Relaxed structures from a DFT study of Al on Ga's site at the threading screw (c-type) dislocation in GaN (P63mc)

They can include metastable forms and reference structures, such as a clean host or a free molecule. Learned potentials proposed many of the starting structures, and made any amorphous part.

Carriers that the clean core traps (336 Ga and 336 N atoms, charge +2, net moment 2 μB), relaxed in r2SCAN:
672
Lattice="17.5781 -19.2567 2.5678 20.6375 19.2567 -2.5087 0 0 10.3674" pbc="T T T"
N 15.379 13.3 -1.383
N 16.967 10.535 -1.337
N 23.313 10.561 -1.307
N 24.893 13.328 -1.293
N 20.139 10.552 -1.244
N 18.544 13.314 -1.185
N 21.719 13.324 -1.16
N 23.288 16.093 -0.987
Ga 13.754 8.701 -0.914
Ga 26.521 8.729 -0.893
N 20.111 16.085 -0.942
Ga 15.348 11.45 -0.795
Ga 15.352 5.954 -0.659
Ga 24.923 5.988 -0.684
Ga 16.945 8.703 -0.683
Ga 23.33 8.726 -0.671
Ga 24.923 11.474 -0.735
Ga 20.137 8.717 -0.6
Ga 18.537 11.459 -0.617
Ga 21.73 11.469 -0.598
Ga 16.934 14.206 -0.565
Ga 18.546 5.964 -0.513
Ga 21.735 5.978 -0.518
Ga 20.125 14.212 -0.456
Ga 23.317 14.219 -0.508
Ga 23.327 3.243 -0.352
Ga 16.962 3.215 -0.331
Ga 20.148 3.224 -0.284
N 4.247 3.238 -0.242
Ga 18.515 16.955 -0.232
Ga 21.699 16.963 -0.219
Ga 12.197 0.483 0.023
Ga 15.386 0.47 -0.015
Ga 18.571 0.47 -0.003
Ga 21.745 0.482 0.005
Ga 24.894 0.516 -0.026
N 32.809 3.212 0.01
N 7.491 3.226 0.073
N 9.24 0.416 0.221
Ga 2.627 2.287 0.239
Ga 23.384 -2.266 0.379
Ga 5.817 2.287 0.371
Ga 34.459 2.261 0.394
N 28.262 -3.166 0.496
Ga 13.822 -2.283 0.467
N 9.052 5.947 0.511
N 31.232 5.967 0.473
Ga 26.573 -2.249 0.629
N 29.585 3.22 0.644
Ga 31.259 2.29 0.692
N 10.62 8.703 0.7
N 29.657 8.73 0.73
Ga 24.98 -5.019 0.785
N 8.941 -3.147 0.775
N 10.735 3.213 0.835
N 7.427 -5.926 0.915
Ga 12.241 -5.028 0.894
Ga 10.63 -2.267 0.932
Ga 9.04 2.395 0.891
Ga 7.39 5.036 0.882
Ga 32.876 5.028 0.853
N 28.065 5.966 0.924
N 12.223 5.945 0.976
N 13.794 8.697 1.041
Ga 10.65 -7.773 1.133
Ga 26.567 -7.785 1.084
N 26.486 8.73 1.062
Ga 28.152 -5.007 1.197
N 31.383 -3.173 1.165
Ga 8.985 7.782 1.155
N 15.391 11.442 1.158
N 24.898 11.495 1.22
N 5.81 -3.165 1.319
N 26.51 3.165 1.332
Ga 29.713 5.037 1.313
N 15.374 5.921 1.298
N 24.908 5.951 1.271
N 16.966 8.688 1.27
N 23.316 8.719 1.282
N 18.553 11.466 1.337
Ga 9.06 -4.995 1.357
N 13.8 3.137 1.439
Ga 10.584 5.037 1.403
N 18.555 5.932 1.442
N 21.734 5.946 1.437
N 20.14 8.706 1.353
N 21.725 11.48 1.355
N 16.974 14.227 1.389
N 23.307 14.252 1.447
Ga 7.476 -7.774 1.493
Ga 29.739 -7.794 1.452
N 34.515 -3.169 1.529
Ga 12.165 7.791 1.54
Ga 28.114 7.806 1.539
N 20.136 14.238 1.497
Ga 29.747 -2.23 1.57
N 16.975 3.165 1.625
N 23.34 3.179 1.604
Ga 31.329 -5.047 1.698
N 7.163 -0.378 1.683
N 28.31 0.353 1.675
N 20.158 3.177 1.671
Ga 13.758 10.535 1.651
Ga 26.52 10.564 1.711
N 18.543 16.994 1.722
N 21.71 17.002 1.735
Ga 5.871 -5.036 1.783
N 4.163 -0.392 1.819
Ga 28.145 2.305 1.845
Ga 26.533 5.057 1.809
Ga 15.35 7.784 1.84
Ga 24.931 7.809 1.842
Ga 15.37 13.253 1.848
Ga 7.389 -2.263 1.897
N 1.019 -0.41 1.86
N 32.871 -0.378 1.886
N 36.061 -0.411 1.929
N 15.408 0.395 1.94
N 24.988 0.408 1.936
Ga 13.756 5.032 1.87
Ga 16.952 10.526 1.894
Ga 23.332 10.558 1.923
Ga 24.924 13.314 1.935
N 29.572 -0.288 2.041
N 12.234 0.291 1.97
N 18.588 0.418 1.952
N 21.779 0.423 1.962
Ga 18.547 7.791 1.994
Ga 21.739 7.804 1.996
Ga 20.14 10.546 1.987
Ga 18.542 13.286 2.045
Ga 12.231 2.228 2.059
Ga 16.954 5.042 2.094
Ga 23.339 5.059 2.076
Ga 21.731 13.3 2.07
Ga 4.241 -2.284 2.194
Ga 32.906 -2.301 2.172
N 2.619 2.349 2.195
Ga 20.148 5.051 2.156
Ga 23.316 16.053 2.24
N 15.392 -16.033 2.31
N 18.607 -16.025 2.255
N 17.015 -2.336 2.268
N 20.209 -2.327 2.254
N 23.414 -2.325 2.337
Ga 8.8 0.345 2.317
Ga 15.386 2.289 2.313
Ga 24.942 2.312 2.271
N 5.805 2.371 2.321
Ga 20.125 16.04 2.286
N 13.832 -2.362 2.418
Ga 18.567 2.3 2.39
Ga 21.753 2.308 2.387
N 34.441 2.34 2.353
N 17.001 -13.291 2.503
N 20.213 -13.286 2.513
N 18.613 -5.071 2.477
N 21.812 -5.064 2.529
N 18.609 -10.55 2.603
N 17.01 -7.813 2.623
N 20.213 -7.808 2.612
N 15.417 -5.08 2.573
N 26.649 -2.343 2.602
Ga 2.595 0.461 2.597
Ga 5.712 0.468 2.602
N 13.791 -13.292 2.653
N 23.427 -13.292 2.695
N 15.403 -10.553 2.679
N 21.817 -10.548 2.683
N 25.011 -5.052 2.74
Ga 13.846 -0.463 2.74
Ga 17.007 -0.454 2.69
Ga 20.183 -0.447 2.694
Ga 23.368 -0.436 2.72
Ga 34.484 0.441 2.701
Ga 31.375 0.54 2.71
Ga 37.652 0.452 2.674
N 31.233 2.418 2.664
Ga 17.013 -16.975 2.808
N 13.812 -7.817 2.786
N 23.414 -7.802 2.754
N 12.231 -5.093 2.846
Ga 26.56 -0.44 2.753
N 7.423 5.054 2.836
N 32.848 5.077 2.808
N 25.017 -10.552 2.919
N 12.201 -10.538 2.904
N 10.681 -2.424 2.888
N 8.963 2.26 2.855
N 26.602 -7.799 3.04
Ga 18.616 -3.203 2.969
Ga 21.8 -3.193 3.009
Ga 4.198 3.212 2.985
Ga 15.419 -14.228 3.127
Ga 18.606 -14.221 3.062
N 10.609 -7.774 3.09
Ga 15.445 -3.212 3.054
Ga 10.717 -0.542 3.09
N 9.032 7.766 3.112
Ga 21.791 -14.219 3.153
Ga 17.017 -11.472 3.235
Ga 20.201 -11.466 3.239
Ga 17.028 -5.963 3.195
Ga 20.207 -5.954 3.176
N 28.201 -5.063 3.155
Ga 24.994 -3.173 3.188
Ga 32.884 3.204 3.237
Ga 15.431 -8.721 3.335
Ga 18.614 -8.714 3.252
Ga 21.796 -8.708 3.321
Ga 23.388 -5.945 3.309
N 9.009 -4.997 3.316
Ga 12.308 -3.248 3.349
Ga 7.372 3.179 3.283
N 29.634 5.032 3.273
Ga 13.83 -11.469 3.384
Ga 23.384 -11.467 3.405
N 7.432 -7.757 3.45
N 29.785 -7.8 3.408
Ga 13.855 -5.977 3.372
N 10.628 4.975 3.363
Ga 24.973 -8.712 3.539
N 29.925 -2.485 3.503
N 12.205 7.755 3.498
N 28.069 7.795 3.496
Ga 12.241 -8.706 3.563
Ga 26.554 -5.955 3.61
N 31.414 -5.087 3.647
N 13.79 10.531 3.606
Ga 10.653 -11.463 3.677
Ga 10.656 -5.94 3.717
N 5.843 -4.984 3.742
Ga 28.188 -3.243 3.723
Ga 8.977 5.93 3.734
Ga 31.293 5.949 3.699
N 26.487 10.564 3.667
N 27.965 2.239 3.792
N 13.797 4.989 3.826
N 26.466 5.036 3.763
N 15.378 7.766 3.795
N 24.898 7.8 3.796
N 16.965 10.538 3.847
N 15.374 13.306 3.801
Ga 9.063 -8.696 3.895
Ga 28.149 -8.715 3.873
N 7.428 -2.183 3.855
Ga 29.636 3.216 3.885
N 18.554 7.78 3.947
N 21.726 7.794 3.949
Ga 10.573 8.7 3.927
N 20.138 10.553 3.94
N 23.312 10.562 3.877
N 24.893 13.329 3.891
Ga 29.748 -5.975 4.043
Ga 9.075 -3.182 3.974
N 12.24 2.181 4.005
Ga 10.568 3.149 4.006
N 16.969 5.013 4.048
N 23.308 5.037 4.029
Ga 29.703 8.72 3.957
N 18.541 13.316 3.999
N 21.718 13.325 4.024
Ga 7.474 -5.937 4.143
N 32.978 -2.269 4.12
N 4.253 -2.236 4.15
Ga 29.731 -0.706 4.137
N 20.142 5.027 4.109
N 24.874 2.279 4.222
Ga 12.159 5.939 4.203
Ga 28.106 5.976 4.154
N 20.109 16.085 4.242
N 23.288 16.093 4.197
N 15.385 2.248 4.266
N 18.56 2.265 4.343
N 21.729 2.274 4.34
Ga 13.753 8.701 4.269
Ga 26.52 8.729 4.291
Ga 31.388 -3.311 4.418
Ga 15.346 11.453 4.388
Ga 24.923 11.474 4.449
Ga 5.886 -3.188 4.542
N 2.647 0.499 4.55
N 5.866 0.521 4.539
Ga 15.35 5.954 4.524
Ga 24.921 5.987 4.5
Ga 16.944 8.705 4.5
Ga 23.329 8.727 4.512
N 16.977 -0.49 4.645
N 20.158 -0.483 4.647
N 37.669 0.49 4.628
Ga 26.501 3.253 4.556
Ga 20.136 8.718 4.583
Ga 18.536 11.46 4.567
Ga 21.73 11.469 4.586
Ga 16.931 14.208 4.619
N 13.777 -0.506 4.699
N 23.313 -0.48 4.672
N 26.398 -0.477 4.709
N 31.3 0.404 4.673
N 34.488 0.479 4.655
Ga 13.754 3.208 4.658
Ga 18.544 5.965 4.671
Ga 21.733 5.979 4.666
Ga 20.124 14.212 4.728
Ga 23.317 14.219 4.676
N 17.004 -16.918 4.764
Ga 34.523 -3.233 4.756
Ga 23.322 3.245 4.83
N 18.599 -3.227 4.924
Ga 7.508 -0.439 4.912
Ga 28.003 0.507 4.912
N 4.254 3.234 4.943
Ga 16.958 3.216 4.852
Ga 20.144 3.226 4.899
N 18.605 -14.177 5.016
N 15.393 -3.231 5.011
N 21.804 -3.223 4.965
Ga 4.253 -0.457 5.048
Ga 18.512 16.955 4.952
Ga 21.698 16.963 4.965
N 15.404 -14.182 5.082
N 21.803 -14.17 5.106
N 17.005 -5.967 5.149
N 20.212 -5.965 5.131
N 25.014 -3.219 5.148
Ga 1.054 -0.463 5.088
Ga 32.894 -0.509 5.095
N 10.497 -0.429 5.079
N 17.006 -11.444 5.188
N 20.21 -11.44 5.193
N 18.61 -8.704 5.205
Ga 36.085 -0.477 5.156
Ga 12.213 0.476 5.184
Ga 15.39 0.47 5.165
Ga 18.568 0.471 5.18
Ga 21.734 0.483 5.188
Ga 24.869 0.518 5.165
N 32.813 3.211 5.196
N 13.804 -11.444 5.339
N 15.405 -8.706 5.289
N 21.816 -8.706 5.275
N 13.798 -5.966 5.329
N 23.42 -5.964 5.266
N 12.178 -3.217 5.312
N 7.498 3.223 5.258
N 23.413 -11.452 5.359
Ga 2.632 2.286 5.423
Ga 15.419 -16.059 5.537
Ga 18.6 -16.05 5.484
N 12.199 -8.703 5.519
N 25.016 -8.718 5.496
Ga 17.009 -2.284 5.497
Ga 20.193 -2.28 5.481
N 9.304 0.32 5.463
N 10.608 -11.464 5.634
N 26.618 -5.958 5.569
Ga 23.376 -2.266 5.561
Ga 5.827 2.281 5.551
Ga 34.464 2.26 5.576
Ga 17.013 -13.302 5.732
Ga 20.194 -13.296 5.742
N 10.591 -5.937 5.676
Ga 18.611 -5.036 5.707
N 28.24 -3.174 5.682
Ga 13.832 -2.285 5.651
N 9.051 5.949 5.694
N 31.232 5.965 5.657
Ga 18.608 -10.545 5.834
N 28.198 -8.727 5.831
Ga 20.204 -7.789 5.842
Ga 15.427 -5.04 5.803
Ga 21.796 -5.031 5.758
Ga 26.55 -2.248 5.801
Ga 31.264 2.245 5.835
N 29.586 3.205 5.833
Ga 13.836 -13.299 5.881
Ga 23.375 -13.302 5.923
Ga 15.425 -10.547 5.909
Ga 21.793 -10.543 5.913
N 9.02 -8.7 5.851
Ga 17.019 -7.792 5.854
N 10.619 8.704 5.883
N 29.657 8.731 5.913
Ga 13.835 -7.794 6.017
Ga 23.388 -7.788 5.983
N 29.788 -5.953 5.999
Ga 24.974 -5.023 5.969
N 8.956 -3.151 5.956
N 10.731 3.215 6.005
Ga 32.875 5.022 6.036
Ga 24.977 -10.553 6.147
Ga 12.24 -10.545 6.132
N 7.429 -5.926 6.1
Ga 12.248 -5.035 6.078
Ga 10.651 -2.272 6.087
Ga 9.048 2.397 6.066
Ga 7.392 5.035 6.066
N 28.067 5.964 6.108
N 12.222 5.945 6.16
N 13.793 8.698 6.225
N 26.487 8.732 6.246
Ga 10.651 -7.775 6.317
Ga 26.565 -7.787 6.267
Ga 8.984 7.783 6.338
N 15.39 11.443 6.341
Ga 28.144 -5.012 6.377
N 31.357 -3.155 6.355
N 24.899 11.497 6.404
Ga 9.064 -4.995 6.539
N 5.812 -3.165 6.502
N 26.497 3.175 6.515
Ga 29.716 5.029 6.492
N 15.375 5.923 6.481
N 24.905 5.955 6.455
N 16.966 8.689 6.454
N 20.14 8.708 6.537
N 23.315 8.721 6.466
N 18.552 11.467 6.52
N 21.725 11.481 6.539
Ga 29.738 -7.793 6.635
N 13.801 3.144 6.618
Ga 10.582 5.037 6.58
N 18.554 5.934 6.625
N 21.732 5.948 6.62
N 16.971 14.229 6.573
N 23.306 14.253 6.63
Ga 7.476 -7.774 6.676
N 34.508 -3.166 6.714
Ga 29.701 -2.219 6.733
Ga 12.165 7.791 6.723
Ga 28.116 7.806 6.722
N 20.134 14.239 6.681
N 16.973 3.167 6.808
N 23.333 3.184 6.788
Ga 13.757 10.536 6.834
Ga 31.321 -5.04 6.878
N 7.173 -0.379 6.873
N 28.209 0.376 6.9
N 20.155 3.179 6.855
Ga 26.522 10.566 6.895
N 18.538 16.996 6.905
N 21.707 17.002 6.919
Ga 5.872 -5.037 6.968
N 1.02 -0.41 7.044
N 4.165 -0.394 6.998
Ga 28.131 2.316 7.006
Ga 26.53 5.062 6.989
Ga 15.35 7.786 7.023
Ga 24.93 7.812 7.025
Ga 15.369 13.253 7.032
Ga 7.396 -2.275 7.076
N 32.865 -0.373 7.071
N 36.06 -0.411 7.115
N 12.243 0.319 7.147
N 15.407 0.4 7.122
N 18.585 0.419 7.136
N 21.77 0.425 7.146
N 24.961 0.419 7.128
Ga 13.758 5.036 7.053
Ga 16.952 10.527 7.077
Ga 23.332 10.56 7.107
Ga 24.924 13.317 7.119
Ga 12.226 2.253 7.235
Ga 18.547 7.792 7.178
Ga 21.739 7.806 7.18
Ga 20.139 10.547 7.17
Ga 18.541 13.287 7.228
N 29.457 -0.28 7.284
Ga 16.954 5.044 7.277
Ga 20.147 5.052 7.34
Ga 23.337 5.062 7.259
Ga 21.73 13.301 7.253
N 18.612 -16.025 7.44
Ga 4.241 -2.285 7.379
N 20.206 -2.326 7.438
Ga 32.896 -2.296 7.352
N 2.622 2.348 7.379
Ga 23.314 16.054 7.424
N 15.396 -16.031 7.494
N 17.011 -2.334 7.452
N 23.409 -2.323 7.52
Ga 8.779 0.359 7.493
Ga 15.385 2.294 7.496
Ga 24.935 2.32 7.455
N 34.444 2.34 7.536
N 5.811 2.371 7.501
Ga 20.122 16.041 7.47
N 13.828 -2.35 7.604
Ga 18.566 2.301 7.573
Ga 21.75 2.31 7.57
N 17.002 -13.291 7.687
N 20.214 -13.288 7.697
N 18.611 -5.071 7.661
N 21.811 -5.064 7.713
N 13.791 -13.292 7.837
N 18.609 -10.55 7.787
N 17.009 -7.812 7.807
N 20.213 -7.808 7.796
N 15.413 -5.076 7.757
N 26.637 -2.333 7.782
Ga 2.595 0.46 7.781
Ga 5.703 0.469 7.786
N 31.237 2.415 7.834
N 23.428 -13.294 7.881
N 15.402 -10.551 7.864
N 21.817 -10.548 7.868
N 23.414 -7.801 7.938
N 25.009 -5.049 7.925
Ga 13.854 -0.453 7.928
Ga 17.005 -0.452 7.875
Ga 20.178 -0.446 7.878
Ga 23.358 -0.434 7.904
Ga 26.544 -0.424 7.907
Ga 34.482 0.442 7.884
Ga 31.371 0.546 7.883
Ga 37.652 0.452 7.857
Ga 17.016 -16.975 7.991
N 13.808 -7.809 7.971
N 12.222 -5.075 8.032
N 8.979 2.226 8.035
N 7.434 5.039 8.02
N 32.849 5.077 7.992
N 25.016 -10.552 8.103
N 12.2 -10.537 8.088
N 10.665 -2.362 8.056
Ga 18.607 -14.221 8.246
N 26.602 -7.798 8.223
Ga 15.441 -3.209 8.239
Ga 18.613 -3.202 8.153
Ga 21.797 -3.192 8.192
Ga 4.201 3.211 8.169
Ga 15.419 -14.227 8.311
Ga 21.793 -14.222 8.336
N 10.608 -7.767 8.274
N 28.199 -5.061 8.337
Ga 10.806 -0.499 8.264
N 9.033 7.763 8.296
Ga 17.016 -11.471 8.418
Ga 20.202 -11.466 8.423
Ga 18.613 -8.713 8.435
Ga 17.025 -5.961 8.378
Ga 20.206 -5.953 8.36
Ga 24.991 -3.169 8.37
Ga 32.885 3.203 8.413
Ga 15.429 -8.718 8.519
Ga 21.796 -8.708 8.505
Ga 23.387 -5.944 8.493
N 9.01 -4.979 8.502
Ga 12.294 -3.227 8.525
Ga 7.375 3.165 8.476
N 10.63 4.973 8.544
N 29.639 5.036 8.452
Ga 13.829 -11.469 8.568
Ga 23.384 -11.468 8.589
N 7.434 -7.751 8.634
N 29.784 -7.799 8.592
Ga 13.849 -5.968 8.556
Ga 12.239 -8.703 8.746
Ga 24.973 -8.712 8.723
N 29.918 -2.477 8.692
N 12.206 7.755 8.681
N 28.07 7.796 8.679
Ga 26.553 -5.955 8.794
N 31.411 -5.086 8.826
N 13.791 10.53 8.79
N 26.487 10.564 8.85
Ga 10.652 -11.464 8.86
Ga 10.652 -5.934 8.902
N 5.843 -4.977 8.926
Ga 28.172 -3.243 8.902
N 26.471 5.039 8.945
Ga 8.98 5.928 8.92
Ga 31.296 5.952 8.882
N 7.424 -2.16 9.037
N 27.985 2.261 8.969
N 13.8 4.99 9.01
N 15.379 7.766 8.979
N 24.899 7.8 8.98
Ga 9.063 -8.694 9.079
Ga 28.149 -8.714 9.057
Ga 29.66 3.224 9.061
N 18.555 7.779 9.131
N 21.727 7.793 9.133
Ga 10.573 8.7 9.111
Ga 29.704 8.721 9.141
Ga 29.747 -5.974 9.227
Ga 9.063 -3.163 9.169
N 12.254 2.188 9.184
Ga 10.607 3.168 9.229
N 16.971 5.012 9.232
N 23.311 5.036 9.213
Ga 7.475 -5.931 9.326
N 32.973 -2.264 9.3
N 4.249 -2.233 9.334
Ga 29.751 -0.718 9.312
N 20.144 5.025 9.293
Ga 28.111 5.977 9.337
N 15.389 2.248 9.45
N 24.887 2.282 9.407
Ga 12.164 5.942 9.388
N 18.564 2.264 9.527
N 21.735 2.273 9.524
Ga 31.392 -3.318 9.602
Ga 5.886 -3.178 9.729
N 2.636 0.5 9.734
N 5.836 0.535 9.716
Ga 26.505 3.266 9.744
N 16.975 -0.489 9.83
N 20.165 -0.482 9.832
N 34.467 0.48 9.838
N 37.66 0.49 9.812
Ga 13.762 3.209 9.846
N 17.006 -16.919 9.948
Ga 34.519 -3.231 9.939
N 13.763 -0.5 9.883
N 23.334 -0.479 9.858
N 26.461 -0.459 9.877
N 31.259 0.4 9.852
N 18.6 -3.226 10.108
N 21.81 -3.221 10.149
Ga 7.474 -0.406 10.115
Ga 27.995 0.608 10.086
N 18.606 -14.177 10.2
N 15.388 -3.228 10.195
Ga 4.242 -0.453 10.236
N 10.427 -0.353 10.221
N 15.405 -14.182 10.266
N 21.806 -14.172 10.29
N 17.004 -5.965 10.333
N 20.214 -5.964 10.315
N 25.029 -3.209 10.333
Ga 1.046 -0.463 10.272
Ga 32.878 -0.514 10.288
Ga 36.074 -0.476 10.339
N 17.007 -11.443 10.372
N 20.211 -11.44 10.376
N 18.611 -8.704 10.389
N 23.424 -5.961 10.45
N 23.416 -11.457 10.543
N 13.805 -11.443 10.522
N 15.404 -8.704 10.472
N 21.818 -8.706 10.459
N 13.793 -5.959 10.512
N 12.156 -3.199 10.487
Ga 15.42 -16.059 10.72
Ga 18.602 -16.05 10.667
N 12.198 -8.7 10.702
N 25.018 -8.718 10.68
Ga 17.007 -2.284 10.681
Ga 20.196 -2.28 10.665
N 10.609 -11.461 10.817
N 26.624 -5.954 10.753
Ga 17.014 -13.302 10.915
Ga 20.196 -13.296 10.925
N 10.587 -5.934 10.861
Ga 18.611 -5.036 10.89
Ga 21.798 -5.03 10.942
Ga 18.609 -10.545 11.017
N 9.019 -8.699 11.035
N 28.198 -8.727 11.014
Ga 17.019 -7.791 11.037
Ga 20.205 -7.789 11.026
Ga 15.426 -5.038 10.987
Ga 13.836 -13.299 11.063
Ga 23.381 -13.308 11.106
Ga 15.425 -10.546 11.093
Ga 21.795 -10.545 11.096
Ga 13.833 -7.791 11.2
Ga 23.39 -7.786 11.167
N 29.792 -5.954 11.183
Ga 24.979 -10.554 11.331
Ga 12.241 -10.543 11.315
